Relaxed structures from a DFT study of the ligand transfer F* + Al(CH3)3 → CH3* + AlF(CH3)2, which hands CH3 to a top Zn atom (originally bonded to 4 F and 1 O; already with 1 CH3 in place of as many F; already 4.5 Å from its original site) on fluorinated wurtzite ZnO(10-10), with 11.9 F per nm²

They can include metastable forms and reference structures, such as a clean host or a free molecule. Learned potentials proposed many of the starting structures, and made any amorphous part.

A slab (AlC4F31H12O48Zn64), relaxed in r2SCAN+rVV10 with the first 72 atoms held:
160
Lattice="12.232 0 0 -5.4269 10.9622 0 0 0 30" pbc="T T F"
F 7.604 2.604 6
F 3.189 5.344 6
F -1.225 8.085 6
F 6.592 10.825 6
F 5.708 0.108 6.566
F 1.293 2.848 6.566
F 9.11 5.589 6.566
F 4.696 8.329 6.566
Zn 0.763 1.065 7.164
Zn 8.58 3.806 7.164
Zn 4.166 6.546 7.164
Zn -0.249 9.287 7.164
Zn 6.806 1.475 7.353
Zn 2.391 4.216 7.353
Zn -2.023 6.957 7.353
Zn 5.794 9.697 7.353
O 2.419 0.333 7.753
O 10.237 3.073 7.753
O 5.822 5.814 7.753
O 1.407 8.554 7.753
F 8.484 0.379 7.923
F 4.069 3.119 7.923
F -0.345 5.86 7.923
F 7.472 8.6 7.923
O 11.643 0.29 8.563
Zn 10.093 1.431 8.645
O 7.228 3.031 8.563
Zn 5.678 4.171 8.645
O 2.813 5.771 8.563
Zn 1.264 6.912 8.645
O -1.601 8.512 8.563
Zn -3.151 9.652 8.645
Zn 3.641 1.34 8.679
Zn -0.774 4.081 8.679
Zn 7.043 6.822 8.679
Zn 2.629 9.562 8.679
F 5.519 0.695 8.988
F 1.105 3.436 8.988
F 8.922 6.176 8.988
F 4.507 8.917 8.988
Zn 12.2 0.006 10.413
Zn 7.785 2.747 10.413
Zn 3.371 5.487 10.413
Zn -1.044 8.228 10.413
O 9.46 1.704 10.505
O 5.045 4.444 10.505
O 0.63 7.185 10.505
O -3.784 9.925 10.505
O 3.331 1.725 10.573
O -1.083 4.466 10.573
O 6.734 7.206 10.573
O 2.319 9.947 10.573
Zn 6.114 0.017 10.766
Zn 1.699 2.757 10.766
Zn -2.716 5.498 10.766
Zn 5.102 8.238 10.766
Zn 9.171 0.023 11.44
Zn 10.832 2.724 11.447
Zn 4.756 2.763 11.44
Zn 0.342 5.504 11.44
Zn 6.417 5.465 11.447
Zn -4.073 8.244 11.44
Zn 2.002 8.205 11.447
Zn -2.412 10.946 11.447
O 0.27 1.677 11.48
O 6.446 1.766 11.519
O 8.087 4.417 11.48
O 2.031 4.507 11.519
O -2.384 7.247 11.519
O 3.673 7.158 11.48
O -0.742 9.898 11.48
O 5.433 9.988 11.519
O 2.476 0.287 13.332
O 8.641 0.374 13.3
O 4.24 3.12 13.302
O 10.306 3.065 13.301
O 5.9 5.825 13.329
O -0.187 5.854 13.322
O 1.47 8.533 13.316
O 7.643 8.591 13.322
Zn 0.814 1.345 13.351
Zn 6.979 1.411 13.37
Zn 2.566 4.147 13.374
Zn 8.637 4.103 13.353
Zn 4.206 6.846 13.352
Zn -1.872 6.877 13.405
Zn -0.231 9.525 13.352
Zn 5.965 9.616 13.382
Zn 3.927 1.356 14.024
Zn -0.488 4.112 14.086
Zn 7.338 6.856 14.124
Zn 2.845 9.62 14.11
O 5.566 0.323 14.212
O 11.678 0.341 14.311
Zn 10.01 1.382 14.303
O 1.158 3.083 14.257
O 7.248 3.103 14.289
Zn 5.575 4.142 14.348
O 2.869 5.811 14.325
O 8.959 5.794 14.346
O -1.589 8.552 14.346
O 4.501 8.595 14.252
Zn 1.181 6.851 14.392
Zn -3.252 9.592 14.425
F 3.329 1.882 15.825
F -1.226 4.345 15.901
F 6.651 7.557 15.874
F 2.3 10.325 15.935
O 9.408 1.762 16.099
Zn 7.774 2.822 16.134
Zn 0.354 10.951 16.122
Zn 0.074 0.109 16.168
Zn 1.487 2.745 16.164
O 5.121 4.445 16.201
Zn 3.523 5.56 16.159
O 0.703 7.27 16.165
Zn -0.896 8.252 16.209
Zn 4.76 8.251 16.153
Zn 9.342 5.367 16.259
O -3.84 9.898 16.266
F 6.206 1.779 16.874
F -2.574 7.207 16.873
F 5.225 10.052 16.885
O 0.181 1.768 17.047
F 2.488 4.117 17.087
O 3.628 7.173 17.131
O -0.827 9.927 17.081
O 8.043 4.366 17.236
Zn 9.048 0.311 17.332
Zn 10.779 2.641 17.344
Zn 4.41 2.939 17.431
Zn 8.013 8.321 17.445
Zn 6.305 5.209 17.627
Zn 1.859 7.611 17.646
Zn -2.475 10.678 17.646
F 3.446 1.483 18.287
F 6.99 6.906 18.277
F -1.774 4.196 18.425
F 2.834 9.881 18.415
F 9.407 1.717 18.676
F 5.256 4.05 18.78
F -3.419 9.432 18.817
Zn 8.669 3.833 19.137
H 0.471 6.641 19.08
H -0.159 8.282 19.195
C 0.742 7.679 19.327
Al 2.232 9.179 19.953
H 0.345 10.906 19.991
H 4.203 7.549 20.058
H 0.924 7.571 20.407
C 1.093 10.558 20.712
H 6.894 3.173 20.778
C 7.708 3.896 20.799
C 3.745 8.26 20.755
H 7.111 0.47 21.002
H 7.284 4.886 20.968
H 4.529 8.964 21.048
H 8.387 3.656 21.618
H 0.548 10.236 21.603
H 3.48 7.697 21.655

A slab (AlC4F31H12O48Zn64), relaxed in r2SCAN+rVV10 with the first 72 atoms held:
160
Lattice="12.232 0 0 -5.4269 10.9622 0 0 0 30" pbc="T T F"
F 7.604 2.604 6
F 3.189 5.344 6
F -1.225 8.085 6
F 6.592 10.825 6
F 5.708 0.108 6.566
F 1.293 2.848 6.566
F 9.11 5.589 6.566
F 4.696 8.329 6.566
Zn 0.763 1.065 7.164
Zn 8.58 3.806 7.164
Zn 4.166 6.546 7.164
Zn -0.249 9.287 7.164
Zn 6.806 1.475 7.353
Zn 2.391 4.216 7.353
Zn -2.023 6.957 7.353
Zn 5.794 9.697 7.353
O 2.419 0.333 7.753
O 10.237 3.073 7.753
O 5.822 5.814 7.753
O 1.407 8.554 7.753
F 8.484 0.379 7.923
F 4.069 3.119 7.923
F -0.345 5.86 7.923
F 7.472 8.6 7.923
O 11.643 0.29 8.563
Zn 10.093 1.431 8.645
O 7.228 3.031 8.563
Zn 5.678 4.171 8.645
O 2.813 5.771 8.563
Zn 1.264 6.912 8.645
O -1.601 8.512 8.563
Zn -3.151 9.652 8.645
Zn 3.641 1.34 8.679
Zn -0.774 4.081 8.679
Zn 7.043 6.822 8.679
Zn 2.629 9.562 8.679
F 5.519 0.695 8.988
F 1.105 3.436 8.988
F 8.922 6.176 8.988
F 4.507 8.917 8.988
Zn 12.2 0.006 10.413
Zn 7.785 2.747 10.413
Zn 3.371 5.487 10.413
Zn -1.044 8.228 10.413
O 9.46 1.704 10.505
O 5.045 4.444 10.505
O 0.63 7.185 10.505
O -3.784 9.925 10.505
O 3.331 1.725 10.573
O -1.083 4.466 10.573
O 6.734 7.206 10.573
O 2.319 9.947 10.573
Zn 6.114 0.017 10.766
Zn 1.699 2.757 10.766
Zn -2.716 5.498 10.766
Zn 5.102 8.238 10.766
Zn 9.171 0.023 11.44
Zn 10.832 2.724 11.447
Zn 4.756 2.763 11.44
Zn 0.342 5.504 11.44
Zn 6.417 5.465 11.447
Zn -4.073 8.244 11.44
Zn 2.002 8.205 11.447
Zn -2.412 10.946 11.447
O 0.27 1.677 11.48
O 6.446 1.766 11.519
O 8.087 4.417 11.48
O 2.031 4.507 11.519
O -2.384 7.247 11.519
O 3.673 7.158 11.48
O -0.742 9.898 11.48
O 5.433 9.988 11.519
O 2.453 0.272 13.325
O 8.672 0.4 13.303
O 10.314 3.043 13.325
O 4.22 3.095 13.31
Zn 8.655 4.092 13.345
O 5.888 5.795 13.314
O -0.175 5.857 13.333
Zn 4.211 6.834 13.343
O 1.474 8.567 13.285
O 7.626 8.58 13.335
Zn 0.795 1.342 13.358
Zn 6.993 1.411 13.371
Zn 2.555 4.138 13.371
Zn -1.853 6.891 13.395
Zn -0.225 9.552 13.356
Zn 5.962 9.638 13.385
Zn 3.895 1.337 14.053
Zn -0.494 4.113 14.106
Zn 7.34 6.828 14.082
Zn 2.859 9.629 14.08
O 5.561 0.35 14.207
O 4.509 8.584 14.244
O 11.668 0.348 14.343
O 1.153 3.08 14.265
O 7.274 3.105 14.311
Zn 5.577 4.108 14.32
O 2.847 5.817 14.3
O 8.979 5.799 14.322
O -1.58 8.56 14.342
Zn 9.991 1.391 14.409
Zn 1.179 6.894 14.372
Zn -3.252 9.583 14.429
F 2.325 10.443 15.828
F 3.223 1.703 15.866
F -1.208 4.377 15.922
F 6.548 7.19 15.88
Zn 5.845 0.019 16.123
Zn 7.839 2.84 16.149
Zn 3.446 5.549 16.124
O 0.873 7.549 16.105
Zn 4.75 8.208 16.124
Zn 0.073 0.084 16.195
O 9.4 1.714 16.243
Zn 1.47 2.729 16.167
O 5.079 4.439 16.158
Zn 9.401 5.43 16.223
Zn -0.825 8.344 16.191
O -3.835 9.87 16.27
F 6.258 1.824 16.897
F -2.455 7.234 16.917
F 5.256 9.975 16.854
O 0.223 1.729 17.099
F 2.472 4.107 17.074
O -0.836 10.021 17.053
O 8.016 4.498 17.173
O 3.809 7.05 17.206
Zn 6.246 5.559 17.318
Zn 9.002 0.101 17.444
Zn 4.58 3.041 17.475
Zn 10.775 2.448 17.554
Zn -4.03 8.43 17.577
Zn -2.42 10.883 17.605
Zn 2.025 7.726 17.67
H 1.087 5.782 18.145
F 2.635 9.566 18.195
F 3.613 1.654 18.339
F 7.164 7.017 18.304
F -1.55 4.229 18.455
F 5.687 4.18 18.691
H 0.044 7.253 18.682
F 9.743 1.285 18.782
C 0.725 6.439 18.937
F -3.32 9.683 18.854
Zn 8.059 3.978 18.998
Al -0.642 5.102 19.797
H 1.38 6.598 19.793
H 1.043 3.161 19.91
H -2.745 6.6 19.863
C 0.343 3.626 20.615
C -2.058 6.187 20.615
H 7.577 2.306 20.75
C 8.114 3.255 20.753
H -0.317 2.828 20.971
H 9.143 3.084 21.063
H -1.645 7.056 21.139
H -2.672 5.647 21.339
H 7.623 3.945 21.439
H 0.941 3.945 21.474

A slab (AlC4F31H12O48Zn64), relaxed in r2SCAN+rVV10 with the first 72 atoms held:
160
Lattice="12.232 0 0 -5.4269 10.9622 0 0 0 30" pbc="T T F"
F 7.604 2.604 6
F 3.189 5.344 6
F -1.225 8.085 6
F 6.592 10.825 6
F 5.708 0.108 6.566
F 1.293 2.848 6.566
F 9.11 5.589 6.566
F 4.696 8.329 6.566
Zn 0.763 1.065 7.164
Zn 8.58 3.806 7.164
Zn 4.166 6.546 7.164
Zn -0.249 9.287 7.164
Zn 6.806 1.475 7.353
Zn 2.391 4.216 7.353
Zn -2.023 6.957 7.353
Zn 5.794 9.697 7.353
O 2.419 0.333 7.753
O 10.237 3.073 7.753
O 5.822 5.814 7.753
O 1.407 8.554 7.753
F 8.484 0.379 7.923
F 4.069 3.119 7.923
F -0.345 5.86 7.923
F 7.472 8.6 7.923
O 11.643 0.29 8.563
Zn 10.093 1.431 8.645
O 7.228 3.031 8.563
Zn 5.678 4.171 8.645
O 2.813 5.771 8.563
Zn 1.264 6.912 8.645
O -1.601 8.512 8.563
Zn -3.151 9.652 8.645
Zn 3.641 1.34 8.679
Zn -0.774 4.081 8.679
Zn 7.043 6.822 8.679
Zn 2.629 9.562 8.679
F 5.519 0.695 8.988
F 1.105 3.436 8.988
F 8.922 6.176 8.988
F 4.507 8.917 8.988
Zn 12.2 0.006 10.413
Zn 7.785 2.747 10.413
Zn 3.371 5.487 10.413
Zn -1.044 8.228 10.413
O 9.46 1.704 10.505
O 5.045 4.444 10.505
O 0.63 7.185 10.505
O -3.784 9.925 10.505
O 3.331 1.725 10.573
O -1.083 4.466 10.573
O 6.734 7.206 10.573
O 2.319 9.947 10.573
Zn 6.114 0.017 10.766
Zn 1.699 2.757 10.766
Zn -2.716 5.498 10.766
Zn 5.102 8.238 10.766
Zn 9.171 0.023 11.44
Zn 10.832 2.724 11.447
Zn 4.756 2.763 11.44
Zn 0.342 5.504 11.44
Zn 6.417 5.465 11.447
Zn -4.073 8.244 11.44
Zn 2.002 8.205 11.447
Zn -2.412 10.946 11.447
O 0.27 1.677 11.48
O 6.446 1.766 11.519
O 8.087 4.417 11.48
O 2.031 4.507 11.519
O -2.384 7.247 11.519
O 3.673 7.158 11.48
O -0.742 9.898 11.48
O 5.433 9.988 11.519
O 2.452 0.286 13.332
O 8.665 0.392 13.301
O 10.305 3.029 13.324
O 4.244 3.119 13.317
Zn 8.636 4.072 13.346
O 5.903 5.801 13.328
O -0.175 5.859 13.324
Zn 4.21 6.819 13.349
O 1.47 8.542 13.297
O 7.636 8.595 13.331
Zn -0.217 9.548 13.349
Zn 0.786 1.343 13.353
Zn 7.003 1.434 13.371
Zn 2.573 4.154 13.375
Zn -1.856 6.883 13.391
Zn 5.952 9.618 13.384
Zn 3.911 1.355 14.023
Zn -0.499 4.113 14.075
Zn 7.349 6.836 14.091
Zn 2.874 9.61 14.058
O 5.567 0.356 14.17
O 1.155 3.085 14.239
O 4.512 8.565 14.247
O 11.659 0.338 14.331
O 2.865 5.81 14.338
O 8.976 5.783 14.294
O -1.604 8.573 14.306
Zn 9.972 1.386 14.413
O 7.276 3.099 14.355
Zn 5.587 4.128 14.376
Zn 1.191 6.867 14.39
Zn -3.263 9.599 14.418
F 3.235 1.717 15.847
F 2.317 10.345 15.823
F -1.169 4.345 15.902
F 6.671 7.502 15.855
Zn 5.884 0.059 16.078
Zn 1.438 2.754 16.133
O 0.769 7.394 16.143
Zn 4.746 8.185 16.146
Zn -0.862 8.307 16.136
Zn 0.03 0.068 16.173
Zn 7.829 2.841 16.226
O 5.079 4.492 16.2
Zn 9.398 5.32 16.178
Zn 3.447 5.601 16.207
O 9.379 1.679 16.25
O -3.824 9.894 16.332
F -2.518 7.188 16.76
F 6.183 1.852 16.881
O -0.818 10.019 16.938
F 5.264 9.957 16.868
O 0.27 1.69 17.087
F 2.501 4.065 17.073
O 8.046 4.483 17.225
O 3.601 7.191 17.198
Zn 8.095 8.265 17.359
Zn -2.425 10.88 17.39
Zn 9.018 0.12 17.459
Zn 10.816 2.389 17.546
Zn 4.419 3.019 17.471
Zn 6.292 5.302 17.57
Zn 1.874 7.954 17.638
F 3.505 1.531 18.321
F 6.993 7.008 18.279
F 2.541 9.742 18.269
F -1.759 4.033 18.436
H -0.023 6.999 18.544
H 0.177 8.864 18.587
F 9.892 1.174 18.808
F 5.255 4.187 18.781
F -2.823 9.09 18.754
H -2.811 6.192 19.022
C 0.114 7.912 19.129
Zn 8.677 4.11 19.189
H 0.808 7.815 19.964
Al -1.743 8.226 19.987
C -2.695 6.483 20.075
H 7.141 2.382 20.197
H 8.554 6.546 20.545
C 7.642 3.273 20.577
H -2.086 5.733 20.589
H 6.885 3.957 20.957
H -1.227 10.443 21.168
H 8.314 2.98 21.384
C -1.655 9.482 21.474
H -2.643 9.693 21.892
H -1.034 9.109 22.293

A slab (C2F30H6O48Zn64), relaxed in r2SCAN+rVV10 with the first 72 atoms held:
150
Lattice="12.232 0 0 -5.4269 10.9622 0 0 0 30" pbc="T T F"
F 7.604 2.604 6
F 3.189 5.344 6
F -1.225 8.085 6
F 6.592 10.825 6
F 5.708 0.108 6.566
F 1.293 2.848 6.566
F 9.11 5.589 6.566
F 4.696 8.329 6.566
Zn 0.763 1.065 7.164
Zn 8.58 3.806 7.164
Zn 4.166 6.546 7.164
Zn -0.249 9.287 7.164
Zn 6.806 1.475 7.353
Zn 2.391 4.216 7.353
Zn -2.023 6.957 7.353
Zn 5.794 9.697 7.353
O 2.419 0.333 7.753
O 10.237 3.073 7.753
O 5.822 5.814 7.753
O 1.407 8.554 7.753
F 8.484 0.379 7.923
F 4.069 3.119 7.923
F -0.345 5.86 7.923
F 7.472 8.6 7.923
O 11.643 0.29 8.563
Zn 10.093 1.431 8.645
O 7.228 3.031 8.563
Zn 5.678 4.171 8.645
O 2.813 5.771 8.563
Zn 1.264 6.912 8.645
O -1.601 8.512 8.563
Zn -3.151 9.652 8.645
Zn 3.641 1.34 8.679
Zn -0.774 4.081 8.679
Zn 7.043 6.822 8.679
Zn 2.629 9.562 8.679
F 5.519 0.695 8.988
F 1.105 3.436 8.988
F 8.922 6.176 8.988
F 4.507 8.917 8.988
Zn 12.2 0.006 10.413
Zn 7.785 2.747 10.413
Zn 3.371 5.487 10.413
Zn -1.044 8.228 10.413
O 9.46 1.704 10.505
O 5.045 4.444 10.505
O 0.63 7.185 10.505
O -3.784 9.925 10.505
O 3.331 1.725 10.573
O -1.083 4.466 10.573
O 6.734 7.206 10.573
O 2.319 9.947 10.573
Zn 6.114 0.017 10.766
Zn 1.699 2.757 10.766
Zn -2.716 5.498 10.766
Zn 5.102 8.238 10.766
Zn 9.171 0.023 11.44
Zn 10.832 2.724 11.447
Zn 4.756 2.763 11.44
Zn 0.342 5.504 11.44
Zn 6.417 5.465 11.447
Zn -4.073 8.244 11.44
Zn 2.002 8.205 11.447
Zn -2.412 10.946 11.447
O 0.27 1.677 11.48
O 6.446 1.766 11.519
O 8.087 4.417 11.48
O 2.031 4.507 11.519
O -2.384 7.247 11.519
O 3.673 7.158 11.48
O -0.742 9.898 11.48
O 5.433 9.988 11.519
O 2.466 0.296 13.329
O 8.666 0.387 13.318
O 10.307 3.021 13.335
O 4.243 3.132 13.303
Zn 8.641 4.059 13.337
O 5.889 5.798 13.323
O -0.177 5.85 13.334
Zn 4.192 6.809 13.345
O 1.471 8.526 13.312
O 7.652 8.613 13.311
Zn 0.795 1.354 13.361
Zn 6.991 1.408 13.371
Zn 2.562 4.156 13.382
Zn -1.848 6.89 13.385
Zn -0.22 9.535 13.354
Zn 5.982 9.648 13.372
Zn 3.911 1.37 14.021
Zn 7.337 6.855 14.032
Zn 2.896 9.597 14.042
Zn -0.51 4.108 14.117
O 5.556 0.34 14.201
O 8.954 5.799 14.245
O 4.544 8.566 14.198
O 11.673 0.347 14.336
O 1.151 3.094 14.253
O 7.271 3.085 14.328
O -1.585 8.557 14.342
Zn 9.995 1.377 14.439
Zn 5.588 4.123 14.37
O 2.849 5.816 14.35
Zn 1.165 6.857 14.411
Zn -3.25 9.604 14.426
F 3.319 1.888 15.823
F 6.773 7.472 15.847
F -1.254 4.444 15.903
F 2.246 10.171 15.857
Zn 5.765 0.015 16.107
Zn 9.274 5.391 16.123
Zn 4.92 8.168 16.065
Zn 0.083 0.098 16.197
Zn 1.463 2.752 16.161
Zn 7.807 2.766 16.177
O 5.117 4.46 16.206
Zn 3.506 5.577 16.2
O 0.723 7.373 16.196
Zn -0.939 8.276 16.215
O 9.366 1.625 16.279
O -3.823 9.888 16.272
F 5.293 9.945 16.848
F 6.178 1.794 16.87
F -2.559 7.184 16.865
O 0.159 1.774 17.02
F 2.477 4.117 17.085
O 3.698 7.229 17.076
O -0.821 9.946 17.085
O 8.097 4.378 17.208
Zn 2.064 8.196 17.194
Zn 4.391 2.961 17.433
Zn 9.055 0.064 17.465
Zn 8.04 8.318 17.459
Zn 10.747 2.478 17.636
Zn 6.344 5.184 17.619
Zn -2.468 10.694 17.662
H -0.559 4.548 18.179
F 3.426 1.507 18.292
F 7.026 6.889 18.274
F 2.534 9.694 18.298
F 9.947 1.052 18.829
F 5.233 4.093 18.774
F -3.405 9.437 18.826
C -1.311 4.147 18.865
Zn 8.873 3.609 18.993
H -1.846 5.062 19.176
H -0.808 3.766 19.754
H 6.962 2.232 19.893
C 7.627 2.984 20.321
H 7.005 3.786 20.717
H 8.193 2.524 21.132
